Relaxed point defects in NaInGeSe4 (I222)

Each is one defect in a periodic cell, named by the atoms that it adds and removes. Nearby atoms may have rearranged, and its site needn't be the most stable one. Unless it was free, the lattice is the bulk crystal's, which may come from another functional.

One Se vacancy (Ge8In8Na8Se31, charge -2), relaxed in r2SCAN+rVV10:
55
Lattice="8.0415 -7.4666 -6.4959 -8.0415 -7.4666 -6.4959 8.0415 7.4666 -6.4959" pbc="T T T"
In 8.693 -4.17 -16.486
Na 11.887 -3.706 -15.7
Se 5.356 -8.838 -14.905
Se 2.843 -6.012 -14.883
Se 6.792 -5.058 -14.497
Se 9.33 -2.236 -14.392
In 4.058 -7.474 -13.11
Na 8.007 -7.361 -13.064
Ge 8.029 -3.663 -13.077
Ge 0.151 -11.548 -12.955
Na 0.023 -7.699 -12.999
Na 7.97 -0.011 -12.973
In 3.872 0.065 -12.812
Se -1.326 -2.387 -11.569
Se 6.658 -2.341 -11.581
Se -1.119 -9.98 -11.55
Se 1.247 -5.136 -11.525
Se 9.295 -5.02 -11.539
Se 13.431 1.294 -11.355
Se 2.761 -8.845 -11.312
Se 5.354 -6.117 -11.321
Se 10.698 -1.281 -11.264
Se 5.083 1.559 -11.056
Se 2.59 -1.263 -11.005
Ge 4.038 -7.455 -9.872
Na -3.292 -11.135 -9.819
Ge 12.099 0.023 -9.847
In -0.074 -3.751 -9.748
Na 4.103 -3.683 -9.733
In 7.944 -3.67 -9.738
In 8.113 3.686 -9.746
Ge -4.07 -7.462 -9.562
Na 11.717 -3.672 -9.613
Ge 3.936 0.087 -9.563
Se 5.327 -8.813 -8.37
Se 2.679 -6.129 -8.426
Se -5.515 -6.148 -8.167
Se 5.36 -1.273 -8.219
Se 6.417 -4.951 -8.144
Se -2.725 -8.685 -8.042
Se 1.291 -2.391 -7.98
Se 9.392 -2.417 -8.033
Se 2.65 1.316 -7.972
Se 6.741 2.355 -7.97
Se -1.371 -5.044 -7.902
Se 9.379 5.027 -7.913
Na 7.818 -7.397 -7.394
In 3.944 -7.468 -6.598
Ge -0.001 -3.71 -6.493
Ge 8.018 3.703 -6.485
In 4.088 -0.083 -6.302
Se 1.305 -5.116 -5.1
Se -1.223 -2.337 -5
Se 2.826 -1.492 -4.512
Se 5.235 1.413 -4.496

One Se vacancy (Ge8In8Na8Se31, charge -1, atomic moments summing to 0.6 μB), loosely relaxed in r2SCAN+rVV10:
55
Lattice="8.0415 -7.4666 -6.4959 -8.0415 -7.4666 -6.4959 8.0415 7.4666 -6.4959" pbc="T T T"
Ge 4.072 -7.444 -16.271
Na 11.981 -3.776 -15.602
Se 5.378 -8.819 -14.826
Se 2.792 -6.073 -14.812
Se 6.79 -4.995 -14.546
Se 9.412 -2.294 -14.379
Na 8.017 -7.417 -13.135
In 4.034 -7.501 -13.033
Ge 0 -3.764 -12.988
Ge 8.047 -3.687 -13.031
In 3.933 0.013 -12.871
Ge 0.079 -11.431 -12.835
Se -1.34 -9.793 -11.581
Se -1.276 -2.362 -11.581
Se 6.718 -2.324 -11.578
Se 1.269 -5.139 -11.531
Se 9.283 -5.057 -11.524
Se 2.759 -8.881 -11.23
Se 5.337 -6.132 -11.248
Se 10.778 -1.303 -11.225
Se 13.452 1.348 -11.229
Se 2.628 -1.321 -11.083
Se 5.084 1.527 -11.093
In 0.28 -11.188 -9.938
Na -3.65 -11.142 -9.803
Ge 4.033 -7.48 -9.797
In -0.054 -3.747 -9.763
In 8.068 3.621 -9.766
Na 4.066 -3.73 -9.684
In 7.989 -3.655 -9.71
Ge -4.059 -7.443 -9.631
Na 11.841 -3.673 -9.573
Ge 3.935 0.037 -9.634
Se 5.355 -8.811 -8.313
Se 2.705 -6.146 -8.337
Se 5.359 -1.309 -8.277
Se -5.438 -6.122 -8.194
Se -2.711 -8.724 -8.149
Se 2.631 1.26 -8.064
Se 6.521 -4.959 -8.047
Se 1.312 -2.425 -7.973
Se 9.415 4.957 -7.979
Se -1.378 -5.054 -7.945
Se 9.391 -2.44 -7.928
Se 6.718 2.345 -7.943
Na 7.951 -7.448 -7.68
Na -0.047 -7.472 -6.622
In 4.053 -7.422 -6.515
Ge -0.006 -3.746 -6.508
Na 8.095 -0.132 -6.542
In 4.104 -0.111 -6.367
Se 1.284 -5.169 -5.11
Se -1.24 -2.379 -5.016
Se 2.731 -1.399 -4.571
Se 5.222 1.429 -4.583

One Ge vacancy (Ge7In8Na8Se32, charge -4), relaxed in r2SCAN+rVV10:
55
Lattice="8.0415 -7.4666 -6.4959 -8.0415 -7.4666 -6.4959 8.0415 7.4666 -6.4959" pbc="T T T"
Se 5.422 -8.703 -15.078
Se 2.86 -5.924 -15.07
Se 6.769 -5.06 -14.492
Se 9.304 -2.388 -14.483
In 4.044 -7.397 -13.285
Na 0.002 -14.313 -12.987
Na 8.038 -7.342 -13.003
Ge 8.037 -3.727 -12.994
Na 8.042 -0.114 -12.976
In 4.054 -0.087 -12.7
Se 2.703 -8.859 -11.581
Se 1.274 -5.123 -11.569
Se 13.375 1.399 -11.58
Se 9.307 -5.068 -11.509
Se -1.277 -2.359 -11.539
Se 6.772 -2.397 -11.488
Se 5.35 -6.181 -11.418
Se 10.737 -1.281 -11.419
Se 1.588 -12.704 -11.235
Se -1.591 -9.665 -11.216
Se 2.858 -1.541 -10.909
Se 5.414 1.244 -10.911
In 0 -11.191 -10.034
Ge 3.975 -7.556 -10.04
Ge 12.109 0.094 -10.038
Na 3.694 -11.323 -9.883
Na -3.701 -11.08 -9.887
In 0.011 -3.75 -9.759
In 8.049 3.733 -9.731
Na 4.354 -3.852 -9.619
Na 11.742 -3.607 -9.6
In 8.047 -3.741 -9.456
Ge 4.064 -0.087 -9.45
Ge -4.069 -7.371 -9.447
Se 5.173 -9.016 -8.584
Se 2.625 -6.221 -8.578
Se 6.455 -5.257 -8.267
Se 9.632 -2.218 -8.261
Se -2.688 -8.754 -8.083
Se 2.694 1.285 -8.064
Se -5.329 -6.071 -7.895
Se -1.298 -5.085 -7.937
Se 1.294 -2.376 -7.944
Se 5.337 -1.395 -7.918
Se 6.76 2.358 -7.942
Se 9.31 5.124 -7.933
In 4.003 -7.536 -6.792
Ge -0.001 -3.727 -6.499
Na 8.039 -0.611 -6.506
Ge 8.035 3.736 -6.498
In 4.006 0.064 -6.202
Se 1.302 -5.081 -5.061
Se -1.295 -2.379 -5.048
Se 2.618 -1.234 -4.412
Se 5.17 1.553 -4.413

One Ge vacancy (Ge7In8Na8Se32, charge -3, atomic moments summing to 0.6 μB), relaxed in r2SCAN+rVV10:
55
Lattice="8.0415 -7.4666 -6.4959 -8.0415 -7.4666 -6.4959 8.0415 7.4666 -6.4959" pbc="T T T"
Se 5.416 -8.73 -14.991
Se 2.817 -5.998 -14.998
Se 6.774 -5.068 -14.489
Se 9.304 -2.382 -14.482
In 4.031 -7.433 -13.205
Na 0.002 -8.025 -12.984
Na 8.046 -7.373 -13.003
Ge 8.039 -3.727 -12.993
Na 8.045 -0.084 -12.976
In 4.034 -0.042 -12.78
Se 1.272 -5.124 -11.565
Se 2.695 -8.845 -11.458
Se 9.308 -5.072 -11.512
Se -1.272 -2.358 -11.54
Se 6.778 -2.392 -11.486
Se 13.394 1.388 -11.462
Se 5.332 -6.162 -11.364
Se 10.759 -1.299 -11.364
Se 1.584 -12.585 -11.338
Se -1.613 -9.758 -11.307
Se 2.813 -1.462 -10.981
Se 5.408 1.273 -10.999
In -0.014 -11.176 -9.988
Ge 3.974 -7.519 -9.958
Ge 12.115 0.062 -9.961
Na 3.757 -11.305 -9.852
Na -3.766 -11.096 -9.862
In 0.007 -3.751 -9.757
In 8.045 3.738 -9.737
Na 4.279 -3.831 -9.64
Na 11.81 -3.624 -9.626
Ge -4.07 -7.406 -9.529
In 8.043 -3.755 -9.5
Ge 4.072 -0.053 -9.529
Se 5.214 -8.947 -8.509
Se 2.629 -6.2 -8.486
Se 6.433 -5.164 -8.183
Se 9.636 -2.34 -8.154
Se -2.711 -8.771 -8.133
Se 2.718 1.3 -8.116
Se -5.345 -6.085 -8.021
Se 5.356 -1.384 -8.038
Se -1.307 -5.083 -7.936
Se 1.305 -2.388 -7.944
Se 6.766 2.357 -7.946
Se 9.307 5.124 -7.936
In 4.025 -7.496 -6.711
Na 8.04 -6.907 -6.514
Ge 0.001 -3.731 -6.5
Ge 8.037 3.734 -6.499
In 4.031 0.021 -6.281
Se 1.311 -5.076 -5.06
Se -1.305 -2.383 -5.057
Se 2.623 -1.258 -4.503
Se 5.21 1.485 -4.488

One interstitial Se atom (Ge8In8Na8Se33, charge -2), relaxed in r2SCAN+rVV10:
57
Lattice="8.0415 -7.4666 -6.4959 -8.0415 -7.4666 -6.4959 8.0415 7.4666 -6.4959" pbc="T T T"
In 8.129 -3.841 -16.196
Na 11.976 -3.771 -15.831
Se 5.29 -8.845 -14.828
Se 2.699 -6.087 -14.752
Se 9.44 -2.395 -14.45
Se 6.826 -5.148 -14.375
In 4.013 -7.506 -13.005
Ge 8.134 -3.738 -12.977
Na -0.088 -7.415 -12.849
Se 1.275 -12.659 -11.573
Se 1.242 -5.019 -11.542
Se 9.493 -5.033 -11.526
Se 6.835 -2.381 -11.522
Se -1.443 -2.339 -11.533
Se -1.275 -9.916 -11.384
Se 5.168 1.653 -11.299
Se 2.709 -8.845 -11.198
Se 5.309 -6.114 -11.218
Se 10.685 -1.306 -11.216
Se 13.32 1.362 -11.178
Se 2.868 -1.328 -11.125
Ge 3.997 -7.459 -9.759
In -0.156 -3.755 -9.759
In 8.196 -3.692 -9.713
Ge 12.006 0.013 -9.728
Ge 4.216 0.119 -9.744
Na 4.381 -3.546 -9.602
Se 6.006 -0.914 -8.684
Se -2.824 -8.813 -8.304
Se 5.316 -8.771 -8.261
Se 2.678 -6.097 -8.336
Se -5.215 -5.886 -8.258
Se 2.845 1.117 -8.093
Se 6.813 -5.119 -8.034
Se 1.058 -2.296 -8.04
Se -1.371 -5.142 -7.93
Se 6.667 2.436 -7.91
Se 9.276 5.137 -7.942
Se 9.316 -2.326 -7.809
Se 4.011 -3.225 -6.813
Na 7.974 -7.467 -6.578
Na -0.054 -7.465 -6.511
In -4.04 -7.395 -6.496
In 3.96 -7.396 -6.502
Ge 7.987 -3.77 -6.453
Ge -0.075 -3.711 -6.523
In 4.098 -0.728 -6.544
Ge 7.962 3.808 -6.488
Na 0.12 0.051 -6.366
Se -1.35 -2.334 -5.058
Se 1.198 -5.087 -5.026
Se 5.269 1.097 -4.892
Se 2.269 -1.101 -4.402
Na 3.79 -3.604 -3.972
Na 4.117 3.703 -3.612
In -0.089 -3.702 -3.238
Ge 3.913 0.063 -3.247

One interstitial Se atom (Ge8In8Na8Se33, charge -1, atomic moments summing to 0.6 μB), relaxed in r2SCAN+rVV10:
57
Lattice="8.0415 -7.4666 -6.4959 -8.0415 -7.4666 -6.4959 8.0415 7.4666 -6.4959" pbc="T T T"
Ge 3.98 -7.475 -16.178
In 7.934 -3.974 -16.191
Na 11.934 -3.772 -15.897
Se 5.26 -8.905 -14.794
Se 2.767 -6.078 -14.713
Se 9.34 -2.5 -14.536
Se 6.784 -5.261 -14.278
In 4.015 -7.555 -12.974
Ge 8.096 -3.781 -12.969
Ge 0.069 -3.605 -12.889
In 11.982 -0.075 -12.949
Na 0.042 -7.397 -12.597
Na 8.077 -7.415 -12.363
Se 1.202 -12.661 -11.564
Se 6.788 -2.346 -11.589
Se -1.391 -9.94 -11.409
Se 9.437 -4.97 -11.418
Se 1.44 -4.918 -11.416
Se -1.288 -2.315 -11.412
Se 5.161 1.734 -11.297
Se 2.685 -8.879 -11.174
Se 13.372 1.247 -11.192
Se 5.332 -6.23 -11.141
Se 10.67 -1.349 -11.119
Se 2.82 -1.2 -11.12
Na 4.239 -3.591 -10.33
Ge 4.23 0.196 -9.752
Ge 3.968 -7.54 -9.69
In 8.082 -3.545 -9.686
In 0.01 -3.7 -9.639
In 8.11 3.696 -9.614
Se 6.083 -0.74 -8.661
Se 2.604 -6.252 -8.252
Se -5.257 -5.92 -8.344
Se 5.312 -8.864 -8.227
Se -2.766 -8.756 -8.221
Se 2.841 1.209 -8.126
Se 6.721 -5.041 -8.022
Se -1.385 -5.066 -7.933
Se 9.407 5.162 -7.88
Se 9.291 -2.306 -7.76
Se 0.97 -2.173 -7.763
Se 6.845 2.412 -7.751
Se 3.765 -3.007 -7.496
Na -0.081 -7.526 -6.838
Na 7.934 -7.444 -6.674
In 4.153 -0.571 -6.633
In -4.064 -7.295 -6.497
Ge 7.947 -3.758 -6.45
Ge -0.191 -3.709 -6.382
Se 1.178 -5.139 -5.047
Se 5.352 1.134 -4.861
Se -1.389 -2.401 -4.816
Na 3.845 -3.744 -4.692
Se 2.491 -1.205 -4.509
Na 4.148 3.668 -3.717
Ge 4.012 0.042 -3.241

One interstitial Ge atom (Ge9In8Na8Se32, charge +2), loosely relaxed in r2SCAN+rVV10:
57
Lattice="8.0415 -7.4666 -6.4959 -8.0415 -7.4666 -6.4959 8.0415 7.4666 -6.4959" pbc="T T T"
Na 12.042 -3.735 -16.127
Na 4.095 -3.727 -14.976
Se 5.332 -8.761 -14.909
Se 2.597 -6.201 -14.678
Se 6.738 -5.099 -14.422
Se 9.358 -2.393 -14.449
Ge -0.015 -11.194 -12.973
In 4.034 -7.603 -12.982
Ge 8.057 -3.73 -12.976
In 12.056 -0.328 -12.974
Se 1.369 -5.08 -11.594
Se 1.291 -12.545 -11.532
Se -1.34 -9.851 -11.533
Se 9.363 -5.056 -11.511
Se -1.257 -2.366 -11.539
Se 6.723 -2.372 -11.541
Se 5.408 -6.165 -11.253
Se 2.657 -1.189 -11.307
Se 13.134 1.456 -11.289
Se 5.357 1.432 -11.154
Se 2.731 -8.789 -11.079
Se 10.622 -1.37 -11.142
Na 4.069 -3.636 -10.647
Ge -3.936 -7.473 -9.779
In 0.07 -3.764 -9.786
Ge 4.001 0.029 -9.772
In -0.03 -11.196 -9.746
Ge 4.135 -7.431 -9.729
In 7.997 -3.735 -9.717
Ge 11.92 0.045 -9.737
Se -5.312 -6.086 -8.409
Se 5.265 -1.406 -8.365
Se 5.46 -8.817 -8.315
Se 2.683 1.343 -8.282
Se -2.593 -8.671 -8.236
Se 2.714 -6.182 -8.177
Se 6.802 2.459 -8.052
Se -1.341 -5.039 -8.006
Se 6.687 -5.084 -7.915
Se 1.432 -2.471 -7.934
Se 9.331 -2.39 -7.932
Se 9.454 5.134 -7.925
Na -0.066 -7.511 -6.619
Ge -0.064 -3.705 -6.559
Na -7.974 -7.419 -6.537
In -3.993 -7.252 -6.524
Na 0.145 0.046 -6.506
In 4.057 0.013 -6.538
Na 7.963 -0.016 -6.547
Ge 8.078 3.758 -6.527
Ge 3.525 -4.191 -6.358
Se 1.332 -5.09 -5.138
Se -1.266 -2.329 -5.079
Se 5.396 1.341 -4.762
Se 2.799 -1.415 -4.724
Na 4.021 3.728 -3.366
In 0.107 -3.57 -3.267

One interstitial Ge atom (Ge9In8Na8Se32, charge +1, atomic moments summing to 0.6 μB), loosely relaxed in r2SCAN+rVV10:
57
Lattice="8.0415 -7.4666 -6.4959 -8.0415 -7.4666 -6.4959 8.0415 7.4666 -6.4959" pbc="T T T"
Na 12.062 -3.728 -16.117
Na 4.069 -3.722 -15.03
Se 5.353 -8.749 -14.949
Se 2.601 -6.206 -14.709
Se 6.737 -5.07 -14.464
Se 9.379 -2.385 -14.457
In 4.042 -7.611 -13.01
Ge 0.035 -3.709 -12.986
Ge 8.057 -3.726 -12.998
In 12.083 -0.318 -13.028
Se 1.266 -12.581 -11.554
Se -1.317 -9.828 -11.56
Se 1.377 -5.071 -11.551
Se 6.729 -2.369 -11.557
Se 9.359 -5.07 -11.544
Se -1.265 -2.351 -11.519
Se 5.447 -6.184 -11.337
Se 2.694 -1.219 -11.283
Se 13.121 1.471 -11.309
Se 2.73 -8.875 -11.19
Se 10.644 -1.381 -11.182
Se 5.369 1.441 -11.141
Na 4.086 -3.701 -10.509
Na 12.071 -3.723 -9.857
In -0.006 -11.172 -9.774
Ge 4.127 -7.459 -9.776
Ge -3.96 -7.429 -9.766
In 0.059 -3.741 -9.758
Ge 4.017 0.036 -9.756
Ge 11.927 0.045 -9.775
In 8.028 -3.73 -9.742
Se -5.315 -6.051 -8.37
Se 5.282 -1.396 -8.355
Se 5.506 -8.866 -8.32
Se 2.695 1.342 -8.27
Se -2.616 -8.656 -8.239
Se 2.723 -6.083 -8.094
Se -1.347 -5.036 -7.995
Se 9.361 -2.4 -7.956
Se 6.789 2.42 -7.963
Se 6.696 -5.064 -7.947
Se 1.401 -2.452 -7.903
Se 9.435 5.126 -7.906
Na -0.025 -7.487 -6.636
In -3.994 -7.251 -6.504
Ge -0.081 -3.706 -6.518
Ge 8.035 -3.724 -6.497
Na 0.076 0.033 -6.52
In 4.052 -0.017 -6.517
Na 8.045 -0.011 -6.51
Ge 3.435 -4.272 -6.362
Se 1.309 -5.094 -5.072
Se -1.309 -2.319 -5.062
Se 5.387 1.356 -4.757
Se 2.771 -1.353 -4.676
In 0.042 -3.599 -3.232
Na 0.03 0.027 -0.082

One interstitial In atom (Ge8In9Na8Se32, charge +3), relaxed in r2SCAN+rVV10:
57
Lattice="8.0415 -7.4666 -6.4959 -8.0415 -7.4666 -6.4959 8.0415 7.4666 -6.4959" pbc="T T T"
Na 12.013 -3.739 -16.122
Se 5.337 -8.552 -15.054
Na 4.083 -3.713 -15.089
Se 2.537 -6.085 -14.652
Se 6.796 -5.068 -14.451
Se 9.428 -2.366 -14.475
Ge 0.12 -11.179 -13.006
In 4.038 -7.539 -13.04
Ge 8.126 -3.714 -13.007
In 12.055 -0.086 -13.023
Na 0.071 0.053 -12.921
Na 8.02 -7.406 -12.843
Se -1.25 -9.817 -11.607
Se 1.316 -5.094 -11.585
Se 1.422 -12.476 -11.515
Se 9.453 -5.044 -11.545
Se -1.317 -2.386 -11.492
Se 6.797 -2.372 -11.549
Se 5.522 -6.13 -11.359
Se 13.05 1.766 -11.353
Se 2.534 -1.329 -11.343
Se 10.606 -1.183 -11.229
Se 2.749 -8.646 -11.07
Na 4.069 -3.713 -11.071
Se 5.347 1.125 -10.953
Na 12.06 -3.657 -9.861
In 0.011 -11.147 -9.769
Ge 4.224 -7.305 -9.778
In 0.031 -3.796 -9.757
Ge 11.846 0.255 -9.798
Ge -3.814 -7.567 -9.728
In 8.068 -3.756 -9.742
Ge 3.817 -0.215 -9.705
Se -5.276 -6.229 -8.425
Se 5.453 -8.696 -8.296
Se 2.863 -5.89 -8.273
Se 2.572 1.234 -8.29
Se -2.52 -8.761 -8.164
Se 5.018 -1.709 -8.141
Se -1.455 -5.033 -8.007
Se 9.455 -2.397 -7.995
Se 6.707 2.441 -7.99
Se 6.817 -5.093 -7.904
Se 1.232 -2.391 -7.852
Se 9.357 5.137 -7.929
Na -0.006 -7.483 -6.575
Na 8.084 -0.007 -6.555
In -3.993 -7.36 -6.466
Ge -0.243 -3.706 -6.503
In 3.534 -3.694 -6.494
In 4.011 0.155 -6.486
Ge 8.018 3.761 -6.502
Se 1.241 -5.006 -5.146
Se -1.482 -2.4 -4.997
Se 2.856 -1.514 -4.737
Se 5.46 1.285 -4.718
In 0.002 -3.624 -3.24

One interstitial In atom (Ge8In9Na8Se32, charge +1), relaxed in r2SCAN+rVV10:
57
Lattice="8.0415 -7.4666 -6.4959 -8.0415 -7.4666 -6.4959 8.0415 7.4666 -6.4959" pbc="T T T"
Na 4.024 -3.735 -15.311
Se 5.344 -8.876 -14.838
Se 2.644 -6.241 -14.716
Se 6.677 -5.085 -14.45
Se 9.303 -2.376 -14.445
In 4.025 -7.636 -12.988
Na 0.01 -7.461 -12.968
Na 8.034 -7.462 -12.997
Ge 0.044 -3.73 -13.001
Ge 7.999 -3.731 -12.996
In 12.074 -0.142 -12.99
Na 8.03 0.002 -12.985
Se 1.372 -5.08 -11.551
Se 1.281 -12.547 -11.544
Se -1.329 -9.834 -11.546
Se 9.303 -5.084 -11.546
Se -1.259 -2.378 -11.545
Se 6.674 -2.379 -11.542
Se 5.398 -6.236 -11.259
Se 2.64 -1.219 -11.273
Se 10.7 -1.397 -11.194
Se 13.303 1.325 -11.179
Se 5.351 1.408 -11.159
Se 2.685 -8.857 -11.142
Na 4.021 -3.725 -10.669
Ge -3.97 -7.419 -9.752
In 0.055 -3.726 -9.752
Na 12.056 -3.735 -9.754
Ge 3.967 0.054 -9.765
In -0.035 -11.206 -9.748
Ge 4.073 -7.507 -9.748
In 7.997 -3.727 -9.748
Ge 12.009 -0.049 -9.732
In 8.099 3.721 -9.749
Se 5.39 -8.864 -8.304
Se -5.359 -6.074 -8.35
Se 2.785 -6.14 -8.289
Se 5.257 -1.324 -8.32
Se 2.663 1.407 -8.303
Se -2.639 -8.687 -8.246
Se -1.275 -5.076 -7.973
Se 9.313 -2.369 -7.965
Se 6.779 2.381 -7.953
Se 9.411 5.088 -7.957
Se 6.709 -5.092 -7.941
Se 1.332 -2.356 -7.943
In -4.016 -7.299 -6.509
Ge 0.007 -3.729 -6.506
In 4.041 -3.729 -6.5
Ge 8.038 -3.724 -6.502
In 4.03 0.144 -6.51
Se 1.333 -5.103 -5.07
Se -1.269 -2.386 -5.027
Se 2.785 -1.323 -4.712
Se 5.385 1.407 -4.704
Na -4.014 -3.727 -3.257
Na 0.013 -0.001 -0.019

One interstitial In atom (Ge8In9Na8Se32, charge +2, atomic moments summing to 0.7 μB), relaxed in r2SCAN+rVV10:
57
Lattice="8.0415 -7.4666 -6.4959 -8.0415 -7.4666 -6.4959 8.0415 7.4666 -6.4959" pbc="T T T"
Na 12.052 -3.719 -16.169
Na 4.03 -3.723 -15.237
Se 5.337 -8.764 -14.913
Se 2.601 -6.188 -14.683
Se 9.327 -2.372 -14.475
Se 6.696 -5.076 -14.429
Ge 0.009 -11.169 -12.993
In 4.03 -7.605 -12.998
Na 0.011 -7.455 -12.988
Ge 0.02 -3.706 -13.002
Ge 8.025 -3.705 -12.998
In 12.07 -0.156 -12.988
Na 8.037 -7.448 -12.897
Se -1.367 -9.842 -11.568
Se 1.354 -5.069 -11.566
Se 6.703 -2.334 -11.558
Se 1.299 -12.508 -11.539
Se 9.322 -5.041 -11.521
Se -1.268 -2.36 -11.521
Se 5.44 -6.189 -11.29
Se 2.583 -1.22 -11.305
Se 10.655 -1.326 -11.194
Se 13.207 1.477 -11.235
Se 2.702 -8.767 -11.097
Se 5.336 1.338 -11.087
Na 4.033 -3.691 -10.956
In -0.062 -11.197 -9.752
In 0.073 -3.721 -9.751
Na 12.045 -3.699 -9.827
Ge -3.926 -7.468 -9.75
Ge 4.123 -7.412 -9.748
In 7.972 -3.694 -9.741
Ge 3.898 -0.012 -9.75
Ge 11.943 0.06 -9.749
Se -5.342 -6.113 -8.392
Se 5.417 -8.796 -8.308
Se 5.168 -1.427 -8.266
Se 2.62 1.376 -8.298
Se -2.611 -8.701 -8.215
Se 2.828 -6.032 -8.246
Se -1.325 -5.034 -7.991
Se 9.334 -2.367 -7.965
Se 6.758 2.412 -7.971
Se 9.391 5.114 -7.953
Se 6.66 -5.03 -7.914
Se 1.349 -2.373 -7.895
Na 0 -7.441 -6.579
In 3.934 -3.708 -6.55
Na 8.063 -7.421 -6.517
In -4.016 -7.291 -6.502
Ge -0.059 -3.71 -6.503
In 4.031 0.2 -6.505
Se 1.348 -5.047 -5.114
Se -1.331 -2.391 -5.015
Se 2.831 -1.391 -4.753
Se 5.409 1.387 -4.693
In 0.06 -3.714 -3.258

Se in place of one Na atom (Ge8In8Na7Se33, charge +3), relaxed in r2SCAN+rVV10:
56
Lattice="8.0415 -7.4666 -6.4959 -8.0415 -7.4666 -6.4959 8.0415 7.4666 -6.4959" pbc="T T T"
In 7.872 -3.895 -16.277
Na 11.922 -3.612 -16.004
Se 5.116 -8.867 -14.788
Se 2.487 -6.153 -14.807
Se 6.551 -5.148 -14.472
Se 9.238 -2.509 -14.536
Na 0.036 -7.464 -12.961
In 3.825 -7.483 -13.002
Na 7.694 -7.469 -12.955
Ge 7.928 -3.824 -13.042
In 4.762 -0.037 -12.977
Ge 0.114 -3.534 -12.904
Se -1.308 -10.091 -11.734
Se 9.294 -5.242 -11.691
Se -0.898 -1.754 -11.658
Se 1.492 -12.636 -11.544
Se 6.686 -2.511 -11.481
Se 2.884 -1.243 -11.472
Se 1.246 -4.894 -11.368
Se 10.713 -1.344 -11.316
Se 2.489 -8.781 -11.174
Se 5.135 -6.085 -11.238
Se 13.328 1.344 -11.103
Se 5.518 1.424 -11.037
Ge 3.884 -7.455 -9.751
In 7.977 -4.074 -9.818
Na 3.795 -3.816 -9.758
Na 11.8 -3.656 -9.797
Ge 11.911 -0.004 -9.756
Ge -3.981 -7.568 -9.749
In -0.063 -3.387 -9.676
Ge 4.053 0.105 -9.733
Se -2.479 -8.872 -8.466
Se 5.304 -8.789 -8.395
Se 5.195 -1.413 -8.323
Se 2.644 1.357 -8.337
Se 2.701 -6.089 -8.2
Se 9.273 -2.559 -8.127
Se -5.136 -6.235 -7.991
Se -1.373 -4.937 -8.018
Se 9.521 5.164 -7.966
Se 7.154 -5.716 -7.834
Se 1.231 -2.204 -7.797
Se 6.729 2.608 -7.737
Na 0.439 -7.441 -6.569
Ge 8.155 -3.927 -6.59
Se -6.956 -7.469 -6.503
In 4.155 -7.458 -6.503
Ge -0.124 -3.636 -6.452
In 3.876 -0.026 -6.496
Se 1.201 -4.969 -4.99
Se -1.494 -2.341 -4.989
Se 5.183 1.405 -4.693
Se 2.657 -1.38 -4.629
Na 3.899 -3.85 -3.37
In -0.167 -3.641 -3.22

Se in place of one In atom (Ge8In7Na8Se33, charge +1), relaxed in r2SCAN+rVV10:
56
Lattice="8.0415 -7.4666 -6.4959 -8.0415 -7.4666 -6.4959 8.0415 7.4666 -6.4959" pbc="T T T"
Na 12.02 -3.646 -16.138
Se 5.333 -8.818 -14.792
Se 2.706 -6.116 -14.778
Se 6.689 -5.04 -14.453
Se 9.359 -2.393 -14.452
Na 0.135 -7.466 -12.997
In 4.025 -7.471 -12.992
Na 7.908 -7.466 -12.99
Ge 0.003 -3.722 -12.99
Ge 8.029 -3.723 -12.996
Se 4.105 -0.015 -12.993
In 12.058 -0.005 -12.991
Na 15.945 0.001 -12.981
Se 1.288 -12.577 -11.542
Se -1.289 -9.82 -11.542
Se 9.316 -5.105 -11.543
Se 1.359 -5.035 -11.541
Se -1.319 -2.399 -11.519
Se 6.735 -2.348 -11.546
Se 2.731 -1.275 -11.271
Se 2.705 -8.815 -11.199
Se 5.328 -6.111 -11.196
Se 10.733 -1.338 -11.196
Se 13.38 1.338 -11.201
Se 5.314 1.382 -11.192
In 0.001 -11.205 -9.753
In 8.026 -3.714 -9.755
Na 12.089 -3.658 -9.813
Ge 4.017 -7.464 -9.745
In -0.009 -3.767 -9.733
Na 4.042 -3.801 -9.678
Ge 4.018 0.027 -9.723
Ge 12.058 0.001 -9.74
In 8.052 3.734 -9.734
Se -2.699 -8.852 -8.323
Se 5.346 -8.8 -8.291
Se 2.695 -6.126 -8.284
Se 5.314 -1.349 -8.317
Se 2.692 1.348 -8.296
Se -5.282 -6.195 -8.196
Se 6.718 -5.068 -7.959
Se 1.273 -2.36 -7.951
Se 9.398 -2.434 -7.957
Se -1.308 -5.119 -7.938
Se 6.753 2.358 -7.943
Se 9.329 5.12 -7.946
Na 0.132 -7.466 -6.503
Ge -0.012 -3.741 -6.493
Ge 8.045 -3.739 -6.497
In 4.011 -0.005 -6.497
Se 1.321 -5.073 -5.043
Se -1.35 -2.429 -5.028
Se 2.687 -1.341 -4.688
Se 5.31 1.357 -4.687
Na 3.978 -3.815 -3.341
Ge 4.034 -0.029 -3.272
